Relaxed structures: P63/mmc Tc(10-11) on Cmcm ZrSi(111)

2 cells of Tc(10-11) on 1 of ZrSi(111), with [2-1-1-3] along [1-10]; the film is strained by +3.3% and −2.8% in the plane and +0.4% along its normal. The learned potential PET-MAD placed the film on the substrate, for up to three pairs of terminations. DFT then relaxed up to 6 Å on each side of the interface, with the rest of the substrate held and the rest of the film rigid, and the same atoms of each slab alone.

The interface (10 Si, 24 Tc and 10 Zr atoms), relaxed in r2SCAN+rVV10:
44
Lattice="5.3108 0 0 1.333 5.1428 0 0 0 38.4" pbc="T T F"
Si 5.45 4.822 7.417
Zr 5.358 2.155 7.788
Si 2.669 1.481 8.182
Zr 2.703 4.222 8.275
Si 4.043 2.442 10.081
Zr 5.355 4.86 10.233
Zr 1.331 1.773 10.762
Si 2.606 4.189 10.956
Si 2.722 0.005 12.627
Zr 4.017 2.414 12.8
Zr 1.316 4.481 13.337
Si 1.278 1.747 13.511
Si 2.724 2.712 15.203
Zr 4.004 5.129 15.35
Zr 5.285 2.06 15.951
Si 1.277 4.458 16.05
Si 1.331 0.33 17.712
Zr 2.673 2.713 17.983
Zr 5.257 4.781 18.387
Si 5.199 2.077 18.866
Tc 1.122 0.297 20.165
Tc 1.582 2.989 20.492
Tc 3.594 1.095 20.684
Tc 4.258 3.586 20.709
Tc 5.539 1.876 22.416
Tc 6.117 4.547 22.372
Tc 2.133 0.043 22.688
Tc 2.834 2.608 22.73
Tc 3.992 0.961 24.506
Tc 4.694 3.523 24.517
Tc 1.294 1.635 24.787
Tc 1.966 4.22 24.767
Tc 3.165 2.526 26.557
Tc 3.832 5.097 26.557
Tc 5.155 0.638 26.888
Tc 5.821 3.209 26.888
Tc 1.688 1.536 28.718
Tc 2.354 4.107 28.718
Tc 4.322 2.228 28.97
Tc 4.988 4.8 28.97
Tc 0.201 0.553 30.718
Tc 0.868 3.124 30.718
Tc 2.804 1.226 30.99
Tc 3.471 3.797 30.99

The slab of Cmcm ZrSi(111) alone (10 Si and 10 Zr atoms), relaxed in r2SCAN+rVV10:
20
Lattice="5.3108 0 0 1.333 5.1428 0 0 0 25.6" pbc="T T F"
Si 5.45 4.822 7.147
Zr 5.358 2.155 7.519
Si 2.669 1.481 7.913
Zr 2.703 4.222 8.005
Si 4.043 2.442 9.811
Zr 5.355 4.86 9.964
Zr 1.331 1.773 10.492
Si 2.606 4.189 10.687
Si 2.722 0.005 12.357
Zr 4.017 2.414 12.531
Zr 1.316 4.481 13.068
Si 1.278 1.747 13.241
Si 2.735 2.725 14.913
Zr 4.009 5.135 15.119
Zr 5.303 2.062 15.644
Si 1.309 4.481 15.797
Zr 2.642 2.713 17.593
Si 1.37 0.298 17.723
Zr 5.314 4.762 18.099
Si 5.203 2.094 18.45

The strained slab of P63/mmc Tc(10-11) alone (24 Tc atoms), relaxed in r2SCAN+rVV10:
24
Lattice="5.3108 0 0 1.333 5.1428 0 0 0 24" pbc="T T F"
Tc 1.371 2.991 6.718
Tc 1.099 0.345 6.812
Tc 3.877 0.968 6.946
Tc 4.136 3.535 7.001
Tc 5.394 1.915 8.793
Tc 6.157 4.442 8.767
Tc 2.723 2.565 8.947
Tc 2.102 0.01 9.023
Tc 4.635 3.476 10.843
Tc 3.951 0.9 10.851
Tc 1.253 1.583 11.119
Tc 1.955 4.146 11.113
Tc 3.116 2.477 12.894
Tc 3.783 5.049 12.894
Tc 5.106 0.59 13.226
Tc 5.772 3.161 13.226
Tc 1.639 1.487 15.055
Tc 2.306 4.059 15.055
Tc 4.273 2.18 15.307
Tc 4.939 4.751 15.307
Tc 0.152 0.504 17.056
Tc 0.819 3.075 17.056
Tc 2.756 1.177 17.328
Tc 3.422 3.749 17.328
